Relaxed structures: F-43m GaN(110) on P-4m2 Si3Ge(112) [diamond structure (110)]

3 cells of GaN(110) on 1 of Si3Ge(112), with [1-1-2] along [1-10]; the film is strained by −0.4% and −0.7% in the plane and +0.4% along its normal. The learned potential PET-MAD placed the film on the substrate, for up to three pairs of terminations. DFT then relaxed up to 6 Å on each side of the interface, with the rest of the substrate held and the rest of the film rigid, and the same atoms of each slab alone.

The interface (36 Ga, 12 Ge, 4 H, 36 N and 36 Si atoms), relaxed in r2SCAN+rVV10:
124
Lattice="5.4703 0 0 0 7.7543 0 0 0 56" pbc="T T F"
H 3.625 5.804 7.043
H 3.58 1.839 7.073
H 0.528 3.796 7.059
H 0.485 7.722 7.086
Si 2.723 1.865 8.3
Si 1.407 3.798 8.266
Ge 2.717 5.775 8.283
Si 1.353 7.719 8.302
Si 4.115 1.853 10.187
Ge 0.006 3.818 10.195
Si 4.096 5.774 10.222
Si 5.467 7.686 10.214
Ge 2.735 1.874 12.138
Si 2.737 5.747 12.143
Si 1.374 7.663 12.119
Si 1.366 3.836 12.161
Si 4.103 1.885 14.094
Si 0 3.805 14.075
Si 4.103 5.724 14.056
Ge 0 7.682 14.075
Si 2.735 1.875 16.014
Si 1.368 3.794 15.994
Ge 2.735 5.752 16.014
Si 1.368 7.71 16.033
Si 4.103 1.865 17.933
Ge 0 3.823 17.952
Si 4.103 5.781 17.971
Si 0 7.7 17.952
Ge 2.735 1.893 19.891
Si 1.368 3.851 19.91
Si 2.735 5.77 19.891
Si 1.368 7.69 19.872
Si 4.103 1.922 21.849
Si 0 3.841 21.829
Si 4.103 5.76 21.81
Ge 0 7.718 21.829
Si 1.368 3.831 23.749
Si 2.735 1.911 23.768
Ge 2.735 5.789 23.768
Si 1.368 7.746 23.787
Si 0.025 0.002 25.702
Si 4.055 1.852 25.731
Ge 5.429 3.79 25.714
Si 4.154 5.813 25.684
Si 2.628 5.764 27.437
Si 1.423 3.827 27.607
Si 1.329 7.699 27.656
Ge 2.789 1.899 27.8
Si 3.846 5.545 29.335
Ge 5.18 7.542 29.388
Si 0.173 4.036 29.561
Si 4.386 1.989 29.682
N 0.335 4.605 31.308
N 3.77 2.26 31.356
Ga 3.76 4.289 31.402
Ga 0.485 6.627 31.416
N 2.259 7.25 31.524
Ga 2.164 1.301 31.637
Ga 4.817 1.445 32.952
N 1.147 2.116 33.011
Ga 1.181 4.042 32.961
N 4.921 7.263 33.016
N 2.991 4.708 33.088
Ga 3.095 6.64 33.076
Ga 2.089 1.446 34.631
N 3.92 2.085 34.569
Ga 3.935 4.027 34.615
N 0.287 4.682 34.577
Ga 0.321 6.629 34.612
N 2.14 7.277 34.661
Ga 4.833 1.444 36.185
N 1.187 2.106 36.203
Ga 1.195 4.045 36.185
N 3.029 4.672 36.207
Ga 3.039 6.613 36.22
N 4.862 7.262 36.205
Ga 2.11 1.449 37.791
N 3.939 2.093 37.791
Ga 3.934 4.033 37.791
N 0.292 4.678 37.791
Ga 0.287 6.618 37.791
N 2.116 7.262 37.791
Ga 4.845 1.449 39.388
N 1.204 2.093 39.388
Ga 1.199 4.033 39.388
N 3.027 4.678 39.388
Ga 3.022 6.618 39.388
N 4.851 7.262 39.388
Ga 2.11 1.449 40.985
N 3.939 2.093 40.984
Ga 3.934 4.033 40.985
N 0.292 4.678 40.984
Ga 0.287 6.618 40.985
N 2.116 7.262 40.984
Ga 4.845 1.449 42.581
N 1.204 2.093 42.581
Ga 1.199 4.033 42.581
N 3.027 4.678 42.581
Ga 3.022 6.618 42.581
N 4.851 7.262 42.581
Ga 2.11 1.449 44.178
N 3.939 2.093 44.178
Ga 3.934 4.033 44.178
N 0.292 4.678 44.178
Ga 0.287 6.618 44.178
N 2.116 7.262 44.178
Ga 4.853 1.443 45.749
Ga 1.206 4.028 45.749
Ga 3.03 6.613 45.749
N 1.212 2.087 45.777
N 3.035 4.671 45.777
N 4.858 7.256 45.777
Ga 2.122 1.439 47.406
N 3.932 2.095 47.365
Ga 3.946 4.024 47.406
N 0.286 4.68 47.365
Ga 0.299 6.609 47.406
N 2.109 7.265 47.365
Ga 5.023 1.32 48.743
Ga 1.376 3.905 48.743
Ga 3.199 6.49 48.743
N 1.2 2.093 48.976
N 3.023 4.678 48.976
N 4.847 7.263 48.976

The strained slab of F-43m GaN(110) alone (36 Ga and 36 N atoms), relaxed in r2SCAN+rVV10:
72
Lattice="5.4703 0 0 0 7.7543 0 0 0 30.72" pbc="T T F"
N 3.903 2.064 6.569
N 0.256 4.649 6.569
N 2.08 7.234 6.569
Ga 2.252 1.294 6.797
Ga 4.075 3.879 6.796
Ga 0.428 6.464 6.796
Ga 4.821 1.412 8.143
Ga 1.174 3.997 8.143
Ga 2.998 6.581 8.143
N 1.161 2.069 8.182
N 2.985 4.654 8.182
N 4.808 7.238 8.182
Ga 2.082 1.415 9.795
N 3.91 2.06 9.776
Ga 3.905 4 9.795
N 0.263 4.645 9.776
Ga 0.258 6.585 9.795
N 2.087 7.229 9.776
Ga 4.811 1.42 11.367
N 1.169 2.065 11.374
Ga 1.164 4.005 11.367
N 2.992 4.65 11.374
Ga 2.987 6.59 11.367
N 4.816 7.234 11.373
Ga 2.078 1.419 12.962
N 3.906 2.063 12.962
Ga 3.901 4.004 12.962
N 0.26 4.648 12.962
Ga 0.254 6.588 12.962
N 2.083 7.233 12.962
Ga 4.813 1.419 14.559
N 1.171 2.063 14.559
Ga 1.166 4.004 14.559
N 2.995 4.648 14.559
Ga 2.989 6.588 14.559
N 4.818 7.233 14.559
Ga 2.078 1.419 16.156
N 3.906 2.063 16.155
Ga 3.901 4.004 16.156
N 0.26 4.648 16.155
Ga 0.254 6.588 16.156
N 2.083 7.233 16.155
Ga 4.813 1.419 17.752
N 1.171 2.063 17.752
Ga 1.166 4.004 17.752
N 2.995 4.648 17.752
Ga 2.989 6.588 17.752
N 4.818 7.233 17.752
Ga 2.078 1.419 19.349
N 3.906 2.063 19.349
Ga 3.901 4.004 19.349
N 0.26 4.648 19.349
Ga 0.254 6.588 19.349
N 2.083 7.233 19.349
Ga 4.82 1.413 20.921
N 1.179 2.057 20.948
Ga 1.173 3.998 20.921
N 3.002 4.642 20.948
Ga 2.997 6.583 20.921
N 4.826 7.227 20.948
N 3.9 2.066 22.536
N 0.253 4.65 22.536
N 2.076 7.235 22.536
Ga 2.09 1.409 22.577
Ga 3.913 3.994 22.577
Ga 0.266 6.579 22.577
Ga 4.99 1.29 23.914
Ga 1.343 3.875 23.914
Ga 3.166 6.46 23.914
N 1.167 2.063 24.147
N 2.991 4.648 24.147
N 4.814 7.233 24.147
